Relaxed surfaces of KPb4Se5 (C2/m)

Miller indices refer to the conventional cell with roughly a = 14.6 Å, b = 4.4 Å, c = 10.9 Å, beta = 120.0°. A slab's termination, or an adsorbate's site, needn't be the most stable one. Unless it was free, the lattice is the bulk crystal's, which may come from another functional.

A (101) slab with H added as an adsorbate (HK6Pb24Se30), relaxed in RPBE with the first 38 atoms held:
61
Lattice="8.8685 0 0 0 22.6987 0 0 0 22.1482" pbc="T T F"
K 2.217 2.485 6.224
K 6.651 2.485 6.224
Se 0 22.511 6.445
Se 4.434 22.511 6.445
Se 0 17.823 6.491
Se 4.434 17.823 6.491
Se 0 5.123 6.578
Se 4.434 5.123 6.578
Pb 2.217 20.63 6.743
Pb 6.651 20.63 6.743
Pb 2.217 7.076 6.841
Pb 6.651 7.076 6.841
Se 0 9.481 6.812
Se 4.434 9.481 6.812
Se 0 13.657 6.89
Se 4.434 13.657 6.89
Pb 2.217 15.976 6.951
Pb 6.651 15.976 6.951
Pb 2.217 11.52 7.146
Pb 6.651 11.52 7.146
Pb 0 0.238 9.626
Pb 4.434 0.238 9.626
Pb 0 4.729 9.663
Pb 4.434 4.729 9.663
Se 2.217 20.854 9.716
Se 6.651 20.854 9.716
Se 2.217 7.011 9.824
Se 6.651 7.011 9.824
K 0 18.36 9.824
K 4.434 18.36 9.824
Se 2.217 15.866 9.932
Se 6.651 15.866 9.932
Pb 0 9.292 9.985
Pb 4.434 9.292 9.985
Se 2.217 11.437 10.034
Se 6.651 11.437 10.034
Pb 0 13.784 10.022
Pb 4.434 13.784 10.022
Se 2.214 2.585 9.616
Se 6.654 2.585 9.616
Pb 2.157 2.572 12.513
Pb 6.711 2.572 12.513
Se 0 0.399 12.748
Pb 2.403 20.904 12.694
Pb 6.465 20.904 12.694
Se 4.434 0.377 12.764
Se 0 4.604 12.843
Se 4.434 4.613 12.824
Pb 2.23 6.948 12.802
Pb 6.638 6.948 12.802
Pb 2.249 15.968 12.915
Pb 6.619 15.968 12.915
Se 0 8.913 13.06
Se 4.434 8.904 13.073
Se 0 14.135 13.209
Se 4.434 14.065 13.202
Se 0 18.709 13.159
Se 4.434 18.899 13.157
K 2.209 11.476 13.423
K 6.659 11.476 13.423
H 0 18.787 14.635

A (101) slab with H added as an adsorbate (HK6Pb24Se30), relaxed in RPBE with the first 38 atoms held:
61
Lattice="8.8685 0 0 0 22.6987 0 0 0 22.1482" pbc="T T F"
K 2.217 2.485 6.224
K 6.651 2.485 6.224
Se 0 22.511 6.445
Se 4.434 22.511 6.445
Se 0 17.823 6.491
Se 4.434 17.823 6.491
Se 0 5.123 6.578
Se 4.434 5.123 6.578
Pb 2.217 20.63 6.743
Pb 6.651 20.63 6.743
Pb 2.217 7.076 6.841
Pb 6.651 7.076 6.841
Se 0 9.481 6.812
Se 4.434 9.481 6.812
Se 0 13.657 6.89
Se 4.434 13.657 6.89
Pb 2.217 15.976 6.951
Pb 6.651 15.976 6.951
Pb 2.217 11.52 7.146
Pb 6.651 11.52 7.146
Pb 0 0.238 9.626
Pb 4.434 0.238 9.626
Pb 0 4.729 9.663
Pb 4.434 4.729 9.663
Se 2.217 20.854 9.716
Se 6.651 20.854 9.716
Se 2.217 7.011 9.824
Se 6.651 7.011 9.824
K 0 18.36 9.824
K 4.434 18.36 9.824
Se 2.217 15.866 9.932
Se 6.651 15.866 9.932
Pb 0 9.292 9.985
Pb 4.434 9.292 9.985
Se 2.217 11.437 10.034
Se 6.651 11.437 10.034
Pb 0 13.784 10.022
Pb 4.434 13.784 10.022
Se 2.221 2.582 9.628
Se 6.648 2.582 9.629
Pb 2.262 2.524 12.528
Pb 6.622 2.521 12.528
Se 8.865 0.208 12.75
Se 4.42 0.279 12.739
Pb 2.116 20.761 12.687
Pb 6.773 20.787 12.686
Se 4.433 4.548 12.827
Se 8.859 4.566 12.811
Pb 6.665 6.949 12.807
Pb 2.214 6.953 12.808
Pb 2.411 16.338 12.897
Pb 6.444 16.331 12.901
Se -0.001 8.917 13.055
Se 4.427 8.921 13.06
Se 4.408 18.494 13.145
Se 8.852 18.76 13.141
Se 4.42 14.26 13.183
K 2.246 11.503 13.481
K 6.595 11.476 13.49
Se 8.828 14.047 13.671
H 8.845 14.63 15.032
